Relaxed point defects in Mg2GeSiN4 (Pmn21)

Each is one defect in a periodic cell, named by the atoms that it adds and removes. Nearby atoms may have rearranged, and its site needn't be the most stable one. Unless it was free, the lattice is the bulk crystal's, which may come from another functional.

One N vacancy (Ge16Mg32N63Si16, net moment 1 μB), relaxed in r2SCAN:
127
Lattice="-6.1372 0 10.165 0 0 20.3301 12.2743 11.4026 -10.165" pbc="T T T"
Mg 10.732 10.434 -7.618
N 9.196 9.24 -6.981
Ge 9.201 9.408 -5.127
N 10.801 10.328 -4.644
Ge 6.14 7.698 -2.589
Mg 4.614 4.737 -2.527
Mg 10.738 10.444 -2.535
Mg 7.672 10.458 -2.529
N 3.082 3.574 -1.878
N 9.202 9.259 -1.902
N 6.138 9.353 -1.786
Si 6.14 9.459 -0.05
Ge 3.088 3.869 0.011
Mg 4.621 6.661 0.001
Ge 9.202 9.426 -0.049
N 10.806 10.339 0.433
N 7.605 10.361 0.43
N 4.797 4.661 0.45
N 6.143 7.866 0.642
Ge -0.01 1.994 2.512
Mg 1.54 4.703 2.518
Mg 4.615 4.741 2.529
Si 3.074 7.649 2.482
Ge 6.136 7.696 2.491
Mg 7.67 10.446 2.538
Mg 10.737 10.442 2.54
N 4.539 6.774 2.981
N 3.073 3.56 3.189
N 9.202 9.256 3.186
N -0.003 3.653 3.298
N 6.136 9.347 3.301
Si 0 3.75 5.037
Ge 3.07 3.711 5.039
Si 6.136 9.444 5.036
Ge 9.203 9.409 5.038
Mg -1.538 0.962 5.096
Mg 1.53 6.658 5.064
Mg 4.605 6.665 5.084
N 1.471 4.632 5.518
N 4.667 4.632 5.526
N 7.605 10.331 5.519
N 10.803 10.331 5.52
N 0.003 2.148 5.717
N 6.139 7.848 5.732
N 3.062 7.753 5.837
Si -3.062 1.981 7.598
Ge 0.005 1.987 7.572
Mg 1.537 4.742 7.618
Mg 4.586 4.75 7.623
Si 3.063 7.661 7.574
Ge 6.136 7.687 7.585
Mg 7.672 10.432 7.619
Mg 10.738 10.444 7.626
N -1.596 1.075 8.062
N 1.598 6.775 8.065
N 4.532 6.777 8.063
N 3.063 3.543 8.254
N 9.206 9.251 8.265
N 0.018 3.634 8.374
N 6.137 9.343 8.38
Si 0.03 3.738 10.111
Ge 3.004 3.682 10.108
Si 6.136 9.444 10.113
Ge 9.205 9.406 10.116
Mg -4.593 1.026 10.18
Mg -1.544 0.995 10.168
Mg 1.53 6.659 10.172
Mg 4.588 6.668 10.165
N 1.475 4.622 10.601
N 4.523 4.642 10.611
N 7.607 10.318 10.606
N 10.802 10.334 10.605
N 0.018 2.138 10.805
N 6.137 7.841 10.799
N -3.06 2.127 10.925
N 3.062 7.773 10.922
Si -3.063 1.97 12.647
Ge 6.126 7.688 12.649
Ge 0.003 1.99 12.656
Mg 1.533 4.733 12.702
Mg 4.583 4.743 12.713
Si 3.063 7.662 12.654
Mg 7.67 10.437 12.71
N -4.54 1.08 13.133
N -1.6 1.074 13.141
N 1.596 6.771 13.138
N 4.531 6.775 13.144
N 3.064 3.544 13.355
N 0.001 3.639 13.472
N 6.137 9.337 13.462
Mg -4.602 0.961 15.242
Mg -1.525 0.966 15.247
Si 0 3.748 15.202
Ge 3.068 3.708 15.207
Mg 1.53 6.663 15.241
Si 6.136 9.445 15.199
Mg 4.6 6.665 15.254
N 1.469 4.634 15.687
N 4.669 4.632 15.687
N 7.604 10.333 15.689
N 0 2.16 15.912
N 6.139 7.848 15.886
N -3.066 2.051 15.999
N 3.061 7.754 16.012
Si -3.069 1.95 17.733
Si 3.072 7.651 17.748
Ge 0.004 2.008 17.764
Mg 1.55 4.733 17.783
N -4.533 1.059 18.219
N -1.592 1.08 18.236
N 4.545 6.775 18.225
N 1.6 6.758 18.253
N -0.006 3.684 18.586
Mg -4.608 0.939 20.324
Mg -1.531 0.963 20.338
Si -0.156 3.798 20.311
Mg 1.54 6.623 20.355
N -0.011 2.204 20.991
N -3.077 2.033 21.089
N 3.072 7.751 21.08
Si -3.077 1.949 22.826
N -4.541 1.065 23.323
N -1.602 1.068 23.314
N 1.594 6.74 23.26
Mg -4.605 0.969 25.429
N -3.069 2.063 26.187
N -4.538 1.094 28.407
